Relaxed structures: Pm-3m ZrIr3(100) on Pnma BaCO3(101)

4 cells of ZrIr3(100) on 1 of BaCO3(101), with [011] along [010]; the film is strained by −2.2% and −4.5% in the plane and +2.9% along its normal. The learned potential PET-MAD placed the film on the substrate, for up to three pairs of terminations. DFT then relaxed up to 6 Å on each side of the interface, with the rest of the substrate held and the rest of the film rigid, and the same atoms of each slab alone.

The interface (16 Ba, 16 C, 36 Ir, 48 O and 12 Zr atoms), relaxed in r2SCAN+rVV10:
128
Lattice="5.3228 0 0 0 10.9029 0 0 0 46.08" pbc="T T F"
O 2.86 10.708 7.095
O 5.108 10.702 7.106
C 3.984 0.339 7.395
Ba 1.323 2.091 7.46
O 0.213 4.519 7.911
O 2.439 4.506 7.926
O 3.985 1.497 8.007
C 1.327 5.086 8.185
Ba 1.328 8.829 8.201
O 1.331 6.248 8.784
O 3.989 8.286 9.049
Ba 3.989 5.659 9.81
C 3.989 9.294 9.845
O 1.33 2.111 10.08
O 2.875 9.822 10.224
O 5.105 9.817 10.229
Ba 3.992 1.452 10.789
C 1.33 3.216 10.757
O 2.446 3.745 11.114
O 0.215 3.75 11.108
O 2.871 7.011 12.128
O 5.113 7.011 12.128
C 3.992 7.542 12.5
Ba 1.331 9.323 12.451
O 0.21 0.952 12.992
O 2.452 0.952 12.992
O 3.992 8.628 13.204
Ba 1.331 5.095 13.312
C 1.331 1.482 13.366
O 1.331 2.512 14.15
O 3.992 4.622 14.22
C 3.992 5.652 15.004
Ba 3.992 2.038 15.058
O 1.331 9.408 15.166
O 2.871 6.181 15.378
O 5.113 6.181 15.378
Ba 3.992 8.714 15.919
C 1.331 10.495 15.87
O 0.21 0.122 16.242
O 2.452 0.122 16.242
O 2.871 3.404 17.258
O 5.113 3.404 17.258
C 3.992 3.935 17.63
Ba 1.331 5.716 17.581
O 0.21 8.248 18.122
O 2.452 8.248 18.122
O 3.992 5.021 18.334
Ba 1.331 1.488 18.442
C 1.331 8.778 18.496
O 1.331 9.807 19.28
O 3.992 1.014 19.35
C 3.992 2.044 20.134
Ba 3.992 9.334 20.188
O 1.331 5.801 20.296
O 2.871 2.574 20.508
O 5.113 2.574 20.508
Ba 3.992 5.106 21.049
C 1.331 6.887 21
O 0.214 7.42 21.357
O 2.446 7.402 21.393
O 2.846 10.704 22.281
O 5.071 10.609 22.513
C 3.95 0.321 22.692
Ba 1.319 2.128 22.655
O 3.952 1.485 23.248
O 0.266 4.694 23.307
O 2.505 4.606 23.369
Ba 1.339 8.712 23.643
C 1.394 5.152 23.731
O 1.41 6.146 24.561
O 4.069 8.222 24.635
O 2.955 10.051 25.226
O 1.306 2.282 25.319
C 3.962 9.289 25.354
Ba 4.089 5.768 25.524
Ba 4.082 1.386 25.933
O 4.946 9.63 26.145
C 1.25 3.064 26.321
O 0.198 3.746 26.591
O 2.312 3.148 27.082
Zr 5.102 9.497 28.396
Zr 5.081 4.105 28.889
Ir 2.423 4.359 28.933
Zr 2.293 7.073 28.903
Zr 2.273 1.564 28.968
Ir 4.963 6.893 28.958
Ir 2.429 9.766 29.03
Ir 4.944 1.318 29.064
Ir 1.018 5.577 30.941
Ir 0.997 8.333 30.907
Ir 3.695 8.32 30.942
Ir 1.006 0.097 30.994
Ir 3.679 0.11 31.038
Ir 1.013 2.851 30.955
Ir 3.67 2.852 30.962
Ir 3.675 5.569 30.954
Zr 2.343 1.481 33
Ir 5.007 1.489 33.027
Ir 2.343 4.209 33.01
Zr 5.004 4.225 32.992
Zr 2.346 6.944 32.971
Ir 5.008 6.942 33.004
Ir 2.344 9.655 33.023
Zr 5.008 9.652 33.016
Ir 1.014 0.124 35.047
Ir 3.676 0.124 35.047
Ir 1.014 2.85 35.047
Ir 3.675 2.85 35.047
Ir 1.014 5.576 35.047
Ir 3.676 5.576 35.047
Ir 1.014 8.302 35.047
Ir 3.675 8.302 35.047
Zr 2.345 1.488 37.052
Ir 5.006 1.488 37.083
Ir 2.345 4.213 37.083
Zr 5.007 4.214 37.052
Zr 2.345 6.94 37.052
Ir 5.006 6.939 37.083
Ir 2.345 9.665 37.083
Zr 5.007 9.665 37.052
Ir 1.015 0.122 39.022
Ir 3.678 0.122 39.023
Ir 1.017 2.848 39.023
Ir 3.676 2.847 39.022
Ir 1.015 5.573 39.022
Ir 3.678 5.574 39.023
Ir 1.017 8.3 39.023
Ir 3.676 8.299 39.022

The slab of Pnma BaCO3(101) alone (16 Ba, 16 C and 48 O atoms), relaxed in r2SCAN+rVV10:
80
Lattice="5.3228 0 0 0 10.9029 0 0 0 33.6" pbc="T T F"
O 2.86 10.708 7.145
O 5.108 10.702 7.156
C 3.984 0.339 7.445
Ba 1.323 2.091 7.51
O 0.213 4.519 7.961
O 2.439 4.506 7.976
O 3.985 1.497 8.057
C 1.327 5.086 8.235
Ba 1.328 8.829 8.251
O 1.331 6.248 8.834
O 3.989 8.286 9.098
Ba 3.989 5.659 9.86
C 3.989 9.294 9.895
O 1.33 2.111 10.13
O 2.875 9.822 10.274
O 5.105 9.817 10.279
Ba 3.992 1.452 10.838
C 1.33 3.216 10.807
O 2.446 3.745 11.164
O 0.215 3.75 11.158
O 2.871 7.011 12.178
O 5.113 7.011 12.178
Ba 1.331 9.323 12.501
C 3.992 7.542 12.55
O 0.21 0.952 13.042
O 2.452 0.952 13.042
O 3.992 8.628 13.254
C 1.331 1.482 13.416
Ba 1.331 5.095 13.362
O 1.331 2.512 14.2
O 3.992 4.622 14.27
Ba 3.992 2.038 15.108
C 3.992 5.652 15.054
O 1.331 9.408 15.216
O 2.871 6.181 15.428
O 5.113 6.181 15.428
C 1.331 10.495 15.919
Ba 3.992 8.714 15.969
O 0.21 0.122 16.292
O 2.452 0.122 16.292
O 2.871 3.404 17.308
O 5.113 3.404 17.308
Ba 1.331 5.716 17.631
C 3.992 3.935 17.68
O 0.21 8.248 18.172
O 2.452 8.248 18.172
O 3.992 5.021 18.384
Ba 1.331 1.488 18.492
C 1.331 8.778 18.546
O 1.331 9.807 19.33
O 3.992 1.014 19.4
C 3.992 2.044 20.184
Ba 3.992 9.334 20.238
O 1.331 5.801 20.346
O 2.871 2.574 20.558
O 5.113 2.574 20.558
C 1.331 6.887 21.05
Ba 3.992 5.106 21.099
O 0.214 7.409 21.425
O 2.448 7.409 21.425
O 2.876 10.684 22.441
O 5.109 10.681 22.444
C 3.992 0.311 22.797
Ba 1.331 2.075 22.756
O 0.215 4.615 23.324
O 2.45 4.614 23.324
O 3.993 1.418 23.473
C 1.333 5.136 23.707
Ba 1.332 8.769 23.734
O 1.333 6.143 24.507
O 3.994 8.191 24.733
Ba 3.994 5.604 25.352
C 3.994 9.342 25.35
O 1.334 2.039 25.518
O 2.88 9.916 25.625
O 5.109 9.911 25.633
Ba 3.995 1.432 26.096
C 1.334 3.192 26.143
O 0.209 3.724 26.446
O 2.458 3.723 26.446

The strained slab of Pm-3m ZrIr3(100) alone (36 Ir and 12 Zr atoms), relaxed in r2SCAN+rVV10:
48
Lattice="5.3228 0 0 0 10.9029 0 0 0 24" pbc="T T F"
Zr 2.374 1.508 6.924
Zr 5.036 4.231 6.924
Zr 2.374 6.959 6.924
Zr 5.036 9.682 6.924
Ir 5.036 1.505 7.026
Ir 2.374 4.233 7.026
Ir 5.036 6.957 7.026
Ir 2.374 9.684 7.026
Ir 1.044 0.143 8.994
Ir 3.705 0.143 8.994
Ir 1.044 2.869 8.993
Ir 3.705 2.869 8.993
Ir 1.044 5.595 8.994
Ir 3.705 5.595 8.994
Ir 1.044 8.32 8.993
Ir 3.705 8.32 8.993
Zr 2.374 1.506 11.022
Ir 5.036 1.506 11.031
Ir 2.374 4.232 11.031
Zr 5.036 4.232 11.022
Zr 2.374 6.958 11.022
Ir 5.036 6.958 11.031
Ir 2.374 9.683 11.031
Zr 5.036 9.684 11.022
Ir 1.043 0.143 13.065
Ir 3.705 0.143 13.065
Ir 1.044 2.869 13.065
Ir 3.704 2.869 13.065
Ir 1.043 5.595 13.065
Ir 3.705 5.595 13.065
Ir 1.044 8.321 13.065
Ir 3.704 8.321 13.065
Zr 2.375 1.507 15.07
Ir 5.036 1.507 15.101
Ir 2.374 4.232 15.101
Zr 5.036 4.233 15.07
Zr 2.375 6.959 15.07
Ir 5.036 6.958 15.101
Ir 2.374 9.684 15.101
Zr 5.036 9.684 15.07
Ir 1.044 0.141 17.04
Ir 3.708 0.141 17.041
Ir 1.046 2.867 17.041
Ir 3.706 2.866 17.04
Ir 1.044 5.592 17.04
Ir 3.708 5.593 17.041
Ir 1.046 8.319 17.041
Ir 3.706 8.318 17.04

The interface (16 Ba, 16 C, 36 Ir, 48 O and 12 Zr atoms), relaxed in r2SCAN+rVV10:
128
Lattice="5.3228 0 0 0 10.9029 0 0 0 46.08" pbc="T T F"
O 2.86 10.708 7.12
O 5.108 10.702 7.13
C 3.984 0.339 7.419
Ba 1.323 2.091 7.485
O 0.213 4.519 7.936
O 3.985 1.497 8.031
O 2.439 4.506 7.95
C 1.327 5.086 8.21
Ba 1.328 8.829 8.225
O 1.331 6.248 8.808
O 3.989 8.286 9.073
Ba 3.989 5.659 9.834
C 3.989 9.294 9.869
O 1.33 2.111 10.104
O 2.875 9.822 10.248
O 5.105 9.817 10.254
Ba 3.992 1.452 10.813
C 1.33 3.216 10.781
O 2.446 3.745 11.138
O 0.215 3.75 11.132
O 2.871 7.011 12.152
O 5.113 7.011 12.152
C 3.992 7.542 12.525
Ba 1.331 9.323 12.476
O 0.21 0.952 13.016
O 2.452 0.952 13.016
O 3.992 8.628 13.228
Ba 1.331 5.095 13.336
C 1.331 1.482 13.39
O 1.331 2.512 14.174
O 3.992 4.622 14.244
C 3.992 5.652 15.029
Ba 3.992 2.038 15.083
O 1.331 9.408 15.19
O 2.871 6.181 15.402
O 5.113 6.181 15.402
Ba 3.992 8.714 15.943
C 1.331 10.495 15.894
O 0.21 0.122 16.266
O 2.452 0.122 16.266
O 2.871 3.404 17.282
O 5.113 3.404 17.282
Ba 1.331 5.716 17.606
C 3.992 3.935 17.655
O 0.21 8.248 18.147
O 2.452 8.248 18.147
O 3.992 5.021 18.359
Ba 1.331 1.488 18.466
C 1.331 8.778 18.52
O 1.331 9.807 19.304
O 3.992 1.014 19.375
C 3.992 2.044 20.159
Ba 3.992 9.334 20.213
O 1.331 5.801 20.32
O 2.871 2.574 20.532
O 5.113 2.574 20.532
C 1.331 6.887 21.024
Ba 3.992 5.106 21.073
O 0.214 7.41 21.4
O 2.446 7.408 21.405
O 2.865 10.624 22.466
O 5.105 10.621 22.47
Ba 1.328 2.09 22.643
C 3.985 0.286 22.757
O 3.987 1.453 23.315
O 0.214 4.607 23.287
O 2.45 4.602 23.303
C 1.33 5.12 23.681
Ba 1.31 8.711 23.781
O 1.326 6.122 24.492
O 3.953 8.186 24.625
O 1.355 1.946 25.305
Ba 3.99 5.624 25.412
C 3.966 9.082 25.562
Ba 3.986 1.256 25.948
C 1.325 3.049 25.963
O 5.096 9.508 26.014
O 2.849 9.589 25.965
O 0.186 3.576 26.256
O 2.439 3.595 26.319
Ir 2.65 4.29 28.482
Ir 0.041 8.918 28.463
Ir 2.703 9.741 28.497
Ir 0.02 3.439 28.553
Ir 4.512 6.327 28.731
Ir 1.846 6.891 28.714
Ir 4.528 0.846 28.827
Ir 1.84 1.385 28.801
Zr 3.251 2.688 30.629
Zr 0.588 5.057 30.627
Zr 3.248 8.124 30.61
Zr 0.595 10.482 30.656
Ir 3.201 5.349 30.796
Ir 0.542 7.824 30.784
Ir 3.196 10.786 30.837
Ir 0.539 2.382 30.856
Ir 1.906 1.126 32.803
Ir 4.562 1.134 32.801
Ir 1.885 3.842 32.783
Ir 4.542 3.889 32.778
Ir 1.906 6.581 32.787
Ir 4.567 6.594 32.791
Ir 1.885 9.281 32.785
Ir 4.545 9.322 32.782
Ir 0.569 2.495 34.848
Zr 3.23 2.497 34.815
Zr 0.569 5.222 34.815
Ir 3.23 5.221 34.848
Ir 0.569 7.947 34.848
Zr 3.23 7.948 34.815
Zr 0.569 10.674 34.815
Ir 3.23 10.672 34.848
Ir 1.902 1.13 36.861
Ir 4.564 1.131 36.861
Ir 1.903 3.857 36.861
Ir 4.563 3.856 36.861
Ir 1.902 6.582 36.861
Ir 4.564 6.582 36.861
Ir 1.903 9.308 36.861
Ir 4.563 9.307 36.861
Ir 0.572 2.493 38.825
Ir 3.233 5.219 38.825
Ir 0.572 7.944 38.825
Ir 3.233 10.67 38.825
Zr 3.234 2.496 38.919
Zr 0.573 5.222 38.919
Zr 3.234 7.947 38.919
Zr 0.573 10.673 38.919

The strained slab of Pm-3m ZrIr3(100) alone (36 Ir and 12 Zr atoms), relaxed in r2SCAN+rVV10:
48
Lattice="5.3228 0 0 0 10.9029 0 0 0 24" pbc="T T F"
Ir 0.002 1.446 6.914
Ir 2.663 1.446 6.914
Ir 0.002 4.172 6.914
Ir 2.664 4.172 6.914
Ir 0.002 6.898 6.914
Ir 2.663 6.898 6.914
Ir 0.002 9.624 6.914
Ir 2.664 9.623 6.914
Zr 1.333 0.084 8.863
Ir 3.994 0.084 8.896
Ir 1.333 2.809 8.896
Zr 3.994 2.809 8.863
Zr 1.333 5.535 8.863
Ir 3.994 5.535 8.896
Ir 1.333 8.261 8.896
Zr 3.994 8.261 8.863
Ir 0.002 1.446 10.914
Ir 2.663 1.446 10.914
Ir 0.002 4.172 10.914
Ir 2.663 4.172 10.914
Ir 0.002 6.898 10.914
Ir 2.663 6.898 10.914
Ir 0.002 9.623 10.914
Ir 2.663 9.624 10.914
Zr 1.333 0.085 12.937
Zr 3.994 2.81 12.937
Zr 1.333 5.536 12.937
Zr 3.994 8.262 12.937
Ir 3.994 0.083 12.97
Ir 1.332 2.809 12.97
Ir 3.994 5.535 12.97
Ir 1.332 8.26 12.97
Ir 0.005 1.445 14.983
Ir 2.666 1.444 14.982
Ir 0.004 4.17 14.982
Ir 2.666 4.17 14.983
Ir 0.005 6.896 14.983
Ir 2.666 6.896 14.982
Ir 0.004 9.621 14.982
Ir 2.666 9.622 14.983
Ir 3.997 0.081 16.947
Ir 1.335 2.807 16.947
Ir 3.997 5.532 16.947
Ir 1.335 8.258 16.947
Zr 1.336 0.084 17.04
Zr 3.998 2.81 17.04
Zr 1.336 5.535 17.04
Zr 3.998 8.261 17.04
